Relaxed structures from a DFT study of Sr on Ge's site in GeSi3 (P-4m2)

They can include metastable forms and reference structures, such as a clean host or a free molecule. Learned potentials proposed many of the starting structures, and made any amorphous part.

A periodic cell (Ge23Si72Sr, charge -1, atomic moments summing to 0.5 μB), relaxed in r2SCAN:
96
Lattice="7.7711 0 -10.9852 3.8855 11.6566 -5.4926 7.7711 3.8855 10.9852" pbc="T T T"
Si 9.711 7.78 -12.403
Si 9.712 11.712 -12.385
Si 13.582 11.693 -12.397
Ge 7.784 7.717 -10.998
Ge 11.651 7.77 -10.982
Ge 7.774 11.647 -10.982
Ge 11.65 11.656 -10.98
Ge 7.767 3.821 -10.931
Si 7.785 1.801 -9.644
Si 7.769 5.798 -9.581
Si 11.655 5.832 -9.571
Si 7.804 9.674 -9.628
Si 11.657 9.715 -9.574
Si 15.535 13.586 -9.6
Si 5.885 1.96 -8.277
Si 9.653 1.988 -8.238
Si 9.708 5.821 -8.234
Si 9.711 9.712 -8.239
Si 13.603 9.715 -8.242
Si 6.754 11.697 -7.572
Si 5.843 3.882 -6.918
Si 9.735 3.897 -6.871
Si 5.846 7.767 -6.906
Si 9.723 7.774 -6.906
Si 13.599 7.775 -6.899
Si 9.739 11.658 -6.887
Si 13.624 11.661 -6.898
Ge 3.91 3.851 -5.527
Ge 7.775 3.886 -5.496
Ge 11.667 3.898 -5.471
Ge 7.785 7.755 -5.495
Ge 11.655 7.769 -5.495
Sr 4.649 10.911 -5.533
Ge 11.693 11.649 -5.495
Ge 15.557 11.653 -5.489
Ge 7.85 11.679 -5.43
Si 3.864 1.94 -4.082
Si 7.763 1.951 -4.081
Si 3.89 5.768 -4.099
Si 7.771 5.821 -4.078
Si 11.667 5.845 -4.072
Si 7.784 9.694 -4.078
Si 11.671 9.712 -4.088
Si 15.544 9.71 -4.085
Si 11.657 13.594 -4.088
Si 15.518 13.627 -4.124
Si 3.843 8.87 -3.459
Si 9.716 1.943 -2.75
Si 1.953 5.83 -2.757
Si 5.815 1.942 -2.743
Si 5.826 5.82 -2.748
Si 9.715 5.825 -2.745
Si 13.584 5.789 -2.719
Si 5.886 9.691 -2.667
Si 9.73 9.709 -2.735
Si 13.603 9.693 -2.734
Si 13.598 13.591 -2.75
Si 17.389 13.646 -2.707
Si 1.916 3.921 -1.372
Si 5.829 3.885 -1.397
Si 9.721 3.886 -1.396
Si 13.711 3.883 -1.359
Si 5.851 7.741 -1.364
Si 13.626 7.749 -1.392
Si 9.723 7.764 -1.393
Si 13.603 11.647 -1.405
Si 9.707 11.662 -1.403
Ge 11.703 3.894 -0.054
Ge 3.88 3.89 -0.002
Ge 7.774 3.877 -0.002
Ge 7.797 7.74 0.033
Ge 11.673 7.759 -0.001
Ge 7.752 11.647 -0.018
Ge 11.656 11.651 -0.003
Si 3.858 1.982 1.446
Si 7.79 5.806 1.427
Si 11.685 5.813 1.4
Si 7.771 9.712 1.398
Si 11.654 9.711 1.401
Si 11.622 13.603 1.399
Si 5.827 1.949 2.747
Si 5.835 5.823 2.75
Si 9.742 5.814 2.744
Si 9.711 9.712 2.744
Si 13.605 9.698 2.733
Si 13.623 13.54 2.655
Si 9.672 13.646 2.742
Si 5.832 3.889 4.103
Si 9.728 3.88 4.088
Si 9.722 7.765 4.082
Si 9.694 11.678 4.059
Ge 11.64 11.565 5.449
Ge 7.785 3.889 5.491
Ge 7.775 7.77 5.484
Si 7.731 5.837 6.896
Si 9.671 5.921 8.213

A periodic cell (Ge23Si72Sr, charge -2), relaxed in r2SCAN:
96
Lattice="7.7711 0 -10.9852 3.8855 11.6566 -5.4926 7.7711 3.8855 10.9852" pbc="T T T"
Sr 11.628 11.66 -15.433
Si 9.66 7.769 -12.358
Si 9.69 11.658 -12.383
Si 13.624 11.67 -12.371
Ge 11.634 7.784 -10.993
Ge 11.651 11.662 -10.991
Si 7.741 5.8 -9.605
Si 11.646 5.84 -9.586
Si 7.749 9.723 -9.588
Si 11.648 9.716 -9.581
Si 15.548 13.622 -9.58
Si 7.768 2.938 -8.891
Si 9.69 5.827 -8.264
Si 9.699 9.727 -8.251
Si 9.798 1.958 -8.205
Si 13.594 9.723 -8.239
Si 5.837 9.778 -8.226
Si 5.784 3.894 -6.875
Si 9.711 3.9 -6.9
Si 5.839 7.797 -6.944
Si 9.704 7.773 -6.919
Si 13.589 7.776 -6.896
Si 9.736 11.669 -6.908
Si 13.613 11.669 -6.898
Si 5.7 11.663 -6.829
Ge 7.756 11.664 -5.584
Ge 7.757 3.887 -5.506
Ge 11.647 3.921 -5.473
Ge 7.761 7.775 -5.506
Ge 11.638 7.777 -5.501
Ge 11.669 11.666 -5.5
Ge 15.554 11.662 -5.492
Si 3.865 1.941 -4.098
Si 7.762 1.955 -4.093
Si 7.762 5.828 -4.094
Si 3.854 5.862 -4.12
Si 11.665 5.853 -4.077
Si 7.803 9.749 -4.134
Si 11.658 9.722 -4.095
Si 15.537 9.714 -4.089
Si 11.648 13.612 -4.097
Si 15.518 13.63 -4.121
Si 3.909 8.727 -3.386
Si 5.814 1.95 -2.76
Si 9.708 1.954 -2.754
Si 5.801 5.846 -2.779
Si 9.705 5.843 -2.754
Si 9.715 9.718 -2.751
Si 13.591 13.607 -2.754
Si 1.952 1.891 -2.736
Si 13.584 5.801 -2.734
Si 5.927 9.735 -2.717
Si 13.595 9.721 -2.746
Si 17.477 9.734 -2.75
Si 17.406 13.579 -2.702
Si 1.947 3.872 -1.454
Si 5.804 3.905 -1.425
Si 9.678 3.898 -1.41
Si 13.693 3.902 -1.356
Si 5.796 7.783 -1.429
Si 9.698 7.776 -1.394
Si 13.577 7.759 -1.432
Si 9.708 11.665 -1.408
Si 13.593 11.669 -1.402
Ge 11.657 3.892 -0.078
Ge 15.538 7.782 -0.087
Ge 3.863 3.895 -0.013
Ge 7.737 3.896 -0.012
Ge 7.747 7.752 0.01
Ge 11.65 7.779 0
Ge 7.784 11.666 0.022
Ge 11.649 11.675 0.001
Ge 15.505 11.657 0.039
Si 3.907 1.923 1.361
Si 7.765 5.821 1.417
Si 11.621 5.808 1.373
Si 7.77 9.703 1.406
Si 11.647 9.727 1.405
Si 11.654 13.609 1.42
Si 5.821 1.954 2.741
Si 5.815 5.83 2.747
Si 13.591 9.706 2.742
Si 9.704 5.829 2.75
Si 13.507 5.85 2.789
Si 9.707 9.721 2.752
Si 9.698 13.663 2.754
Si 5.816 3.893 4.098
Si 9.704 3.888 4.09
Si 9.707 7.773 4.095
Si 9.699 11.695 4.054
Ge 11.658 11.663 5.408
Ge 7.761 3.89 5.498
Ge 11.639 3.887 5.499
Ge 7.761 7.766 5.496
Ge 11.624 7.776 5.527
Si 7.767 5.829 6.913

A periodic cell (Ge23Si72Sr), relaxed in r2SCAN:
96
Lattice="7.7711 0 -10.9852 3.8855 11.6566 -5.4926 7.7711 3.8855 10.9852" pbc="T T T"
Si 9.716 7.76 -12.391
Si 9.713 11.719 -12.387
Si 13.586 11.686 -12.399
Ge 7.777 7.714 -10.995
Ge 11.659 7.773 -10.976
Ge 11.653 11.656 -10.985
Ge 7.754 3.84 -10.925
Si 7.777 1.822 -9.638
Si 7.772 5.807 -9.57
Si 11.66 5.825 -9.579
Si 7.818 9.675 -9.642
Si 11.665 9.717 -9.578
Si 15.537 13.578 -9.603
Si 5.875 1.975 -8.277
Si 9.66 1.981 -8.246
Si 9.717 5.819 -8.234
Si 9.719 9.712 -8.244
Si 13.61 9.718 -8.242
Si 6.669 11.724 -7.554
Si 5.846 3.892 -6.916
Si 9.746 3.888 -6.877
Si 5.857 7.775 -6.893
Si 9.729 7.77 -6.91
Si 13.6 7.777 -6.905
Si 9.794 11.655 -6.901
Si 13.635 11.662 -6.904
Sr 4.654 10.944 -5.575
Ge 3.911 3.853 -5.529
Ge 7.783 3.884 -5.505
Ge 11.674 3.891 -5.473
Ge 7.795 7.756 -5.494
Ge 11.659 7.768 -5.5
Ge 7.874 11.68 -5.475
Ge 11.718 11.654 -5.483
Ge 15.562 11.652 -5.489
Si 3.875 1.93 -4.07
Si 7.776 1.947 -4.092
Si 3.894 5.757 -4.086
Si 7.779 5.813 -4.088
Si 11.669 5.838 -4.087
Si 7.772 9.694 -4.096
Si 11.669 9.705 -4.096
Si 15.538 9.705 -4.096
Si 11.655 13.6 -4.09
Si 15.51 13.616 -4.123
Si 3.811 9.005 -3.554
Si 9.722 1.95 -2.75
Si 9.723 5.828 -2.751
Si 5.837 1.947 -2.743
Si 5.839 5.827 -2.747
Si 13.578 5.8 -2.724
Si 5.863 9.684 -2.673
Si 9.723 9.718 -2.746
Si 13.602 9.697 -2.74
Si 13.593 13.599 -2.749
Si 17.364 13.634 -2.681
Si 1.915 3.925 -1.361
Si 5.843 3.887 -1.401
Si 9.732 3.889 -1.4
Si 13.692 3.891 -1.367
Si 5.862 7.732 -1.351
Si 9.723 7.768 -1.406
Si 13.623 7.755 -1.399
Si 13.607 11.648 -1.414
Si 9.707 11.662 -1.411
Ge 3.892 3.89 -0.009
Ge 7.786 3.883 -0.002
Ge 11.702 3.902 -0.037
Ge 7.812 7.749 0.034
Ge 11.673 7.767 -0.008
Ge 7.758 11.644 -0.021
Ge 11.66 11.66 -0.014
Ge 15.543 15.539 -0.006
Si 3.858 1.969 1.424
Si 7.789 5.806 1.421
Si 11.678 5.823 1.399
Si 7.779 9.713 1.4
Si 11.654 9.717 1.387
Si 11.624 13.602 1.391
Si 13.631 13.55 2.647
Si 5.822 1.947 2.739
Si 5.836 5.829 2.747
Si 9.738 5.826 2.745
Si 9.723 9.717 2.742
Si 13.591 9.719 2.735
Si 9.678 13.655 2.742
Si 5.831 3.888 4.09
Si 9.722 3.886 4.082
Si 9.719 7.771 4.083
Si 9.694 11.681 4.052
Ge 7.782 3.886 5.484
Ge 7.769 7.768 5.48
Ge 11.636 11.567 5.453
Si 7.72 5.83 6.88
Si 9.659 5.949 8.197
Si 9.714 9.713 8.227

A periodic cell (Ge23Si72Sr, charge -1, atomic moments summing to 0.4 μB), relaxed in r2SCAN:
96
Lattice="7.7711 0 -10.9852 3.8855 11.6566 -5.4926 7.7711 3.8855 10.9852" pbc="T T T"
Si 9.713 7.771 -12.407
Si 9.708 11.708 -12.39
Si 13.588 11.691 -12.394
Ge 7.787 7.715 -11.001
Ge 11.648 7.775 -10.977
Ge 7.772 11.646 -10.984
Ge 11.648 11.653 -10.983
Ge 7.763 3.839 -10.925
Si 7.785 1.822 -9.635
Si 7.767 5.809 -9.575
Si 11.653 5.825 -9.577
Si 7.794 9.671 -9.628
Si 11.653 9.715 -9.569
Si 15.53 13.578 -9.598
Si 5.882 1.968 -8.271
Si 9.659 1.991 -8.231
Si 9.709 5.822 -8.23
Si 9.701 9.717 -8.237
Si 13.605 9.718 -8.239
Si 6.757 11.691 -7.572
Si 5.837 3.887 -6.917
Si 9.736 3.897 -6.866
Si 5.85 7.764 -6.903
Si 9.724 7.774 -6.907
Si 13.602 7.774 -6.9
Si 9.75 11.66 -6.891
Si 13.633 11.661 -6.897
Ge 3.913 3.841 -5.525
Ge 7.77 3.886 -5.498
Ge 11.67 3.892 -5.469
Ge 7.787 7.76 -5.492
Ge 11.657 7.766 -5.496
Sr 4.642 10.919 -5.546
Ge 11.702 11.654 -5.493
Ge 15.565 11.651 -5.487
Ge 7.856 11.68 -5.434
Si 3.863 1.93 -4.084
Si 7.763 1.944 -4.086
Si 3.888 5.764 -4.104
Si 7.77 5.818 -4.083
Si 11.667 5.838 -4.079
Si 7.782 9.696 -4.078
Si 11.671 9.707 -4.094
Si 15.544 9.701 -4.091
Si 11.655 13.594 -4.087
Si 15.519 13.617 -4.118
Si 3.845 8.874 -3.475
Si 1.949 5.825 -2.757
Si 5.815 1.945 -2.745
Si 9.712 1.948 -2.748
Si 5.824 5.835 -2.748
Si 9.717 5.829 -2.747
Si 13.579 5.798 -2.72
Si 5.881 9.696 -2.668
Si 9.73 9.708 -2.738
Si 13.605 9.694 -2.739
Si 13.596 13.595 -2.746
Si 17.393 13.638 -2.703
Si 1.913 3.911 -1.372
Si 5.835 3.889 -1.406
Si 9.723 3.889 -1.397
Si 13.693 3.888 -1.362
Si 5.851 7.749 -1.357
Si 9.724 7.763 -1.392
Si 13.625 7.753 -1.394
Si 13.609 11.643 -1.409
Si 9.707 11.657 -1.407
Ge 3.885 3.886 -0.007
Ge 7.776 3.88 0
Ge 11.697 3.896 -0.039
Ge 7.799 7.741 0.038
Ge 11.675 7.758 0.001
Ge 7.756 11.644 -0.015
Ge 11.659 11.658 -0.011
Si 3.858 1.975 1.444
Si 7.791 5.802 1.428
Si 11.682 5.813 1.406
Si 7.775 9.708 1.401
Si 11.656 9.713 1.391
Si 11.62 13.595 1.402
Si 5.832 5.827 2.748
Si 9.718 9.714 2.743
Si 13.598 9.709 2.737
Si 13.619 13.541 2.663
Si 9.67 13.653 2.743
Si 5.825 1.949 2.751
Si 9.738 5.819 2.751
Si 5.835 3.889 4.101
Si 9.726 3.879 4.088
Si 9.725 7.768 4.084
Si 9.698 11.68 4.051
Ge 11.642 11.561 5.442
Ge 7.785 3.886 5.497
Ge 7.775 7.763 5.485
Si 7.731 5.83 6.899
Si 9.674 5.913 8.212

A periodic cell (Ge23Si72Sr, charge -2), relaxed in r2SCAN:
96
Lattice="7.7711 0 -10.9852 3.8855 11.6566 -5.4926 7.7711 3.8855 10.9852" pbc="T T T"
Si 9.72 7.75 -12.377
Si 9.716 11.702 -12.399
Si 13.593 11.673 -12.438
Ge 7.777 7.716 -10.978
Ge 11.679 7.77 -10.988
Ge 7.783 11.634 -10.993
Ge 11.669 11.648 -11.005
Ge 7.788 3.836 -10.945
Si 7.777 1.821 -9.648
Si 7.767 5.793 -9.576
Si 11.663 5.823 -9.588
Si 7.79 9.678 -9.625
Si 11.671 9.712 -9.584
Si 15.544 13.583 -9.625
Si 9.674 1.965 -8.273
Si 9.714 9.725 -8.265
Si 13.623 9.707 -8.253
Si 5.895 9.769 -8.256
Si 5.903 1.997 -8.24
Si 5.838 5.816 -8.23
Si 9.716 5.836 -8.247
Si 13.62 13.601 -8.25
Si 5.868 7.796 -6.951
Si 5.812 3.891 -6.868
Si 9.728 3.889 -6.914
Si 9.705 7.791 -6.927
Si 13.6 7.768 -6.909
Si 5.723 11.653 -6.858
Si 9.713 11.662 -6.907
Si 13.6 11.655 -6.913
Ge 7.736 11.665 -5.554
Ge 3.886 3.855 -5.466
Ge 7.785 3.888 -5.499
Ge 11.667 3.894 -5.509
Ge 7.778 7.77 -5.498
Ge 11.639 7.766 -5.532
Ge 11.659 11.647 -5.503
Ge 15.543 11.644 -5.501
Sr 18.673 14.77 -5.499
Si 3.891 1.91 -4.094
Si 7.786 1.935 -4.1
Si 3.89 5.816 -4.092
Si 7.791 5.824 -4.085
Si 11.695 5.835 -4.095
Si 7.796 9.738 -4.128
Si 11.667 9.697 -4.11
Si 15.554 9.698 -4.09
Si 11.644 13.596 -4.108
Si 15.526 13.581 -4.073
Si 3.895 8.707 -3.399
Si 5.839 1.943 -2.762
Si 5.839 5.84 -2.753
Si 9.745 5.831 -2.754
Si 13.646 5.889 -2.773
Si 5.887 9.732 -2.757
Si 9.726 9.708 -2.764
Si 13.606 9.707 -2.755
Si 9.702 13.586 -2.766
Si 1.974 1.899 -2.736
Si 1.952 5.822 -2.748
Si 13.578 13.595 -2.742
Si 17.427 13.594 -2.676
Si 12.613 3.9 -2.117
Si 1.924 3.865 -1.416
Si 5.804 3.889 -1.418
Si 9.713 3.888 -1.408
Si 5.852 7.79 -1.416
Si 9.712 7.768 -1.41
Si 13.637 7.781 -1.385
Si 9.708 11.646 -1.419
Si 13.606 11.644 -1.407
Ge 3.867 3.878 -0.01
Ge 7.744 3.881 -0.023
Ge 7.784 7.734 0.015
Ge 11.664 7.761 -0.017
Ge 7.746 11.64 -0.048
Ge 11.657 11.648 -0.015
Ge 11.591 3.906 0.068
Si 3.866 1.924 1.388
Si 7.793 5.8 1.41
Si 11.694 5.858 1.449
Si 7.782 9.704 1.372
Si 11.675 9.703 1.393
Si 11.712 13.588 1.394
Si 5.842 5.824 2.735
Si 9.721 9.695 2.718
Si 9.72 13.535 2.658
Si 9.726 5.822 2.754
Si 5.83 3.876 4.067
Si 9.723 3.882 4.092
Si 9.73 7.767 4.09
Si 9.708 11.634 4.057
Ge 11.684 11.571 5.408
Ge 7.767 3.881 5.486
Ge 7.778 7.764 5.479
Si 7.816 5.827 6.893

A periodic cell (Ge11Si36Sr, charge -2), relaxed in r2SCAN:
48
Lattice="-3.8855 -7.7711 -5.4926 3.8855 -7.7711 5.4926 -7.7711 3.8855 5.4926" pbc="T T T"
Si -5.822 -5.751 -2.721
Si -1.966 -5.73 -2.716
Si -1.884 -9.727 -2.636
Si -1.976 -11.704 -1.377
Si -5.831 -7.703 -1.408
Si -1.916 -7.703 -1.431
Si -5.851 -3.841 -1.37
Si -1.93 -3.816 -1.384
Ge -0.039 -11.758 0.029
Ge -3.912 -11.653 0.044
Ge 0.004 -7.817 0.005
Ge -7.785 -7.731 -0.006
Ge -3.853 -7.725 -0.039
Ge -3.878 -3.85 0.009
Ge -7.824 -3.808 -0.03
Sr 0.221 -0.832 0.454
Si -0.01 -9.79 1.354
Si -3.867 -9.653 1.36
Si -0.004 -5.866 1.387
Si -7.8 -5.77 1.384
Si -3.885 -5.804 1.396
Si -7.828 -1.883 1.4
Si -3.902 -1.892 1.376
Si -0.002 -13.626 1.462
Si -0.01 -3.116 2.293
Si -1.94 -9.696 2.738
Si 1.885 -9.677 2.739
Si -5.803 -9.597 2.653
Si -5.846 -5.768 2.741
Si -1.941 -5.828 2.749
Si 1.916 -5.846 2.75
Si -5.852 -1.871 2.721
Si -2.013 -1.91 2.801
Si -5.786 -11.499 3.922
Si -5.825 0.092 4.049
Si -1.978 -7.76 4.087
Si 1.992 -7.763 4.069
Si -5.886 -7.723 4.079
Si -1.959 -3.88 4.1
Si -5.836 -3.823 4.075
Ge 0.017 -7.75 5.412
Ge -3.935 -7.724 5.478
Ge -3.912 -3.875 5.518
Ge -7.762 -0.051 5.483
Si 0.015 -5.851 6.888
Si -3.925 -5.81 6.915
Si -3.918 -1.904 6.883
Si -1.92 -5.73 8.194

A periodic cell (Ge23Si72Sr, charge -2), relaxed in r2SCAN:
96
Lattice="7.7711 0 -10.9852 3.8855 11.6566 -5.4926 7.7711 3.8855 10.9852" pbc="T T T"
Si 9.71 7.745 -12.374
Si 9.709 11.687 -12.399
Si 13.586 11.666 -12.41
Ge 7.765 3.853 -10.953
Ge 7.773 7.723 -10.976
Ge 7.781 11.624 -10.981
Ge 11.651 11.641 -10.99
Ge 11.648 7.754 -10.947
Si 7.766 1.908 -9.592
Si 7.762 5.804 -9.577
Si 11.648 5.803 -9.56
Si 7.779 9.667 -9.608
Si 11.651 9.708 -9.563
Si 15.542 13.569 -9.588
Si 5.872 9.766 -8.258
Si 5.865 1.988 -8.243
Si 9.671 1.979 -8.237
Si 5.832 5.836 -8.237
Si 9.701 5.81 -8.223
Si 9.7 9.711 -8.235
Si 13.602 9.712 -8.236
Si 5.861 11.742 -7.011
Si 5.81 3.902 -6.896
Si 9.739 3.88 -6.863
Si 5.842 7.801 -6.918
Si 9.699 7.767 -6.902
Si 13.594 7.767 -6.898
Si 9.732 11.649 -6.881
Si 13.621 11.655 -6.89
Ge 3.895 3.85 -5.507
Ge 7.766 3.877 -5.498
Ge 11.668 3.887 -5.458
Ge 7.763 7.761 -5.483
Ge 11.639 7.77 -5.505
Ge 7.753 11.671 -5.548
Ge 11.679 11.65 -5.49
Ge 15.563 11.654 -5.485
Sr 3.998 10.787 -5.055
Si 3.904 1.931 -4.129
Si 7.769 1.931 -4.089
Si 3.877 5.753 -4.077
Si 7.771 5.809 -4.08
Si 11.666 5.847 -4.087
Si 7.767 9.729 -4.11
Si 11.659 9.705 -4.088
Si 15.542 9.702 -4.088
Si 11.651 13.587 -4.078
Si 15.539 13.617 -4.105
Si 3.877 8.505 -3.226
Si 13.592 5.841 -2.756
Si 5.823 1.927 -2.747
Si 9.715 1.942 -2.744
Si 5.828 5.804 -2.738
Si 9.717 5.826 -2.741
Si 5.888 9.669 -2.675
Si 9.706 9.711 -2.75
Si 13.6 9.706 -2.741
Si 17.477 9.698 -2.739
Si 13.603 13.593 -2.744
Si 17.43 13.591 -2.692
Si 1.913 3.876 -1.405
Si 5.812 3.866 -1.396
Si 9.69 3.884 -1.388
Si 13.604 3.932 -1.436
Si 5.833 7.726 -1.359
Si 9.71 7.767 -1.392
Si 13.615 7.767 -1.395
Si 13.6 11.647 -1.397
Si 9.703 11.651 -1.402
Ge 3.859 3.87 -0.002
Ge 7.747 3.87 0.007
Ge 11.661 3.895 -0.046
Ge 7.785 7.728 0.043
Ge 11.664 7.76 0.002
Ge 7.746 11.64 -0.016
Ge 11.651 11.665 0.004
Si 3.856 1.926 1.407
Si 7.787 5.794 1.436
Si 11.675 5.812 1.409
Si 7.773 9.701 1.402
Si 11.66 9.712 1.399
Si 11.661 13.6 1.425
Si 5.808 1.937 2.744
Si 9.716 9.72 2.743
Si 9.687 13.648 2.742
Si 5.828 5.813 2.757
Si 9.734 5.811 2.756
Si 5.829 3.874 4.103
Si 9.724 3.874 4.1
Si 9.72 7.767 4.082
Si 9.715 11.678 4.069
Ge 7.777 3.879 5.502
Ge 7.771 7.766 5.482
Ge 11.661 11.534 5.464
Si 7.774 5.835 6.893
Si 9.755 5.867 8.176

A periodic cell (Ge11Si36Sr, charge -2), relaxed in r2SCAN:
48
Lattice="-3.8855 -7.7711 -5.4926 3.8855 -7.7711 5.4926 -7.7711 3.8855 5.4926" pbc="T T T"
Si -5.786 -5.766 -2.746
Si -1.906 -7.708 -1.45
Si -1.959 -11.692 -1.422
Si -5.798 -7.729 -1.433
Si -5.825 -3.854 -1.394
Si -1.913 -3.812 -1.405
Ge -7.8 -3.835 -0.052
Ge -0.016 -11.715 -0.023
Ge -7.753 -7.751 -0.035
Ge -3.839 -7.763 -0.042
Ge -3.854 -3.879 -0.01
Sr 0.057 -0.76 0.548
Si 0.007 -9.763 1.319
Si 0.007 -5.836 1.342
Si -3.86 -9.697 1.359
Si -7.769 -5.791 1.352
Si -3.864 -5.832 1.378
Si -7.79 -1.908 1.377
Si -3.86 -1.921 1.352
Si 0.044 -13.535 1.45
Si 0.041 -3.15 2.277
Si -5.796 -9.666 2.672
Si -1.916 -9.715 2.71
Si 1.908 -9.689 2.696
Si -5.824 -5.796 2.713
Si -1.918 -5.839 2.723
Si -5.812 -1.896 2.696
Si -9.631 -5.824 2.808
Si -1.984 -1.964 2.805
Si -9.697 -1.843 2.764
Si -5.828 -11.581 3.975
Si -5.853 -7.751 4.047
Si 2 -7.745 3.982
Si -5.809 -3.849 4.046
Si -5.791 0.064 4.019
Si -1.943 -7.78 4.054
Si -1.947 -3.919 4.111
Ge -3.901 -7.753 5.447
Ge 0.052 -7.769 5.387
Ge -7.732 -0.005 5.442
Ge -7.746 -3.909 5.46
Ge -3.901 -3.905 5.505
Ge 0.006 -3.908 5.516
Si 0.047 -5.871 6.868
Si -3.895 -5.846 6.887
Si -3.883 -1.923 6.855
Si -1.893 -5.766 8.174
Si -5.84 -1.936 8.181

A periodic cell (Ge23Si72Sr, charge -2), relaxed in r2SCAN:
96
Lattice="7.7711 0 -10.9852 3.8855 11.6566 -5.4926 7.7711 3.8855 10.9852" pbc="T T T"
Si 9.71 11.69 -12.399
Si 13.582 11.678 -12.413
Si 9.694 7.733 -12.345
Ge 7.767 3.892 -10.956
Ge 7.757 7.741 -10.957
Ge 7.778 11.643 -10.981
Ge 11.651 11.65 -10.989
Ge 11.65 7.764 -10.942
Si 7.778 1.971 -9.578
Si 7.754 5.823 -9.562
Si 11.65 5.813 -9.557
Si 7.771 9.692 -9.603
Si 11.65 9.719 -9.56
Si 15.535 13.577 -9.594
Si 5.868 1.998 -8.239
Si 9.68 1.998 -8.23
Si 5.823 5.831 -8.221
Si 9.702 5.822 -8.22
Si 9.696 9.727 -8.237
Si 13.604 9.72 -8.233
Si 5.866 9.77 -8.247
Si 5.795 3.898 -6.873
Si 9.74 3.896 -6.856
Si 5.841 7.804 -6.917
Si 9.693 7.784 -6.905
Si 13.594 7.775 -6.895
Si 5.808 11.705 -6.938
Si 9.73 11.661 -6.879
Si 13.618 11.663 -6.887
Ge 3.877 3.861 -5.478
Ge 7.763 3.882 -5.494
Ge 11.67 3.902 -5.454
Ge 7.761 7.77 -5.481
Ge 11.633 7.786 -5.512
Ge 7.751 11.674 -5.544
Ge 11.675 11.661 -5.487
Ge 15.562 11.662 -5.485
Sr 3.831 10.851 -4.983
Si 3.885 1.933 -4.104
Si 7.766 1.938 -4.084
Si 3.874 5.784 -4.071
Si 7.77 5.816 -4.077
Si 11.656 5.868 -4.092
Si 7.773 9.738 -4.107
Si 11.658 9.716 -4.088
Si 15.541 9.709 -4.087
Si 11.651 13.599 -4.077
Si 15.546 13.622 -4.101
Si 3.889 8.505 -3.225
Si 1.965 1.947 -2.766
Si 13.581 5.871 -2.773
Si 5.82 1.936 -2.744
Si 9.714 1.95 -2.741
Si 5.828 5.817 -2.735
Si 9.715 5.836 -2.737
Si 5.884 9.689 -2.689
Si 9.708 9.716 -2.747
Si 13.599 9.718 -2.74
Si 17.474 9.702 -2.734
Si 13.605 13.607 -2.743
Si 17.425 13.569 -2.664
Si 13.577 3.953 -1.487
Si 1.915 3.875 -1.404
Si 5.811 3.877 -1.396
Si 9.691 3.892 -1.384
Si 5.828 7.746 -1.366
Si 9.708 7.775 -1.386
Si 13.613 7.782 -1.393
Si 9.701 11.658 -1.402
Si 13.599 11.661 -1.397
Ge 3.86 3.878 0.002
Ge 7.746 3.882 0.008
Ge 11.667 3.904 -0.047
Ge 7.779 7.74 0.044
Ge 11.663 7.769 0.004
Ge 7.741 11.649 -0.02
Ge 11.65 11.672 0.002
Si 3.859 1.931 1.407
Si 7.787 5.804 1.437
Si 11.679 5.822 1.41
Si 7.772 9.712 1.403
Si 11.661 9.721 1.402
Si 11.663 13.605 1.424
Si 5.809 1.945 2.746
Si 9.716 9.731 2.744
Si 9.682 13.652 2.728
Si 5.829 5.821 2.76
Si 9.735 5.824 2.756
Si 5.83 3.882 4.106
Si 9.722 3.887 4.101
Si 9.72 7.778 4.086
Si 9.711 11.691 4.067
Ge 7.776 3.887 5.506
Ge 7.772 7.772 5.485
Ge 11.66 11.565 5.459
Si 7.775 5.841 6.898

A periodic cell (Ge11Si36Sr), relaxed in r2SCAN:
48
Lattice="-3.8855 -7.7711 -5.4926 3.8855 -7.7711 5.4926 -7.7711 3.8855 5.4926" pbc="T T T"
Si -1.998 -9.772 -2.723
Si -1.9 -5.802 -2.657
Si -5.985 -5.84 -2.647
Si -1.985 -11.752 -1.433
Si -5.845 -7.811 -1.374
Si -1.913 -7.804 -1.421
Si -1.928 -3.83 -1.351
Si -5.85 -3.866 -1.345
Ge -0.06 -11.734 -0.028
Ge 0.004 -7.794 0.005
Ge -3.852 -7.739 -0.048
Ge -3.879 -3.889 0.024
Ge -7.735 -3.92 0.087
Ge -0.008 -3.814 0.055
Si -3.835 -9.697 1.317
Si -0.009 -9.773 1.382
Si -7.826 -5.893 1.446
Si -3.893 -5.846 1.403
Si -0.018 -5.83 1.39
Si -7.795 -1.931 1.414
Si -3.894 -1.939 1.399
Si -0.03 -1.863 1.441
Si -0.086 -13.263 1.827
Si -5.769 -9.708 2.611
Si -1.943 -9.737 2.733
Si 1.908 -9.736 2.712
Si -5.856 -5.883 2.745
Si -1.951 -5.857 2.745
Si 1.891 -5.922 2.732
Si -5.84 -1.977 2.756
Si -1.956 -1.961 2.752
Si -4.73 -11.747 3.285
Si 1.997 -7.851 4.051
Si -5.837 -7.847 4.092
Si -1.914 -7.807 4.074
Si -5.84 -3.935 4.078
Si -1.965 -3.913 4.082
Si -5.858 -0.052 4.12
Sr -6.964 -11.183 5.13
Ge 0.065 -7.825 5.414
Ge -3.874 -7.806 5.455
Ge -3.898 -3.935 5.485
Ge -0.016 -3.911 5.471
Ge -3.904 -0.04 5.514
Si -0.039 -5.885 6.849
Si -3.922 -5.883 6.87
Si -3.924 -2.001 6.893
Si -1.974 -5.947 8.197
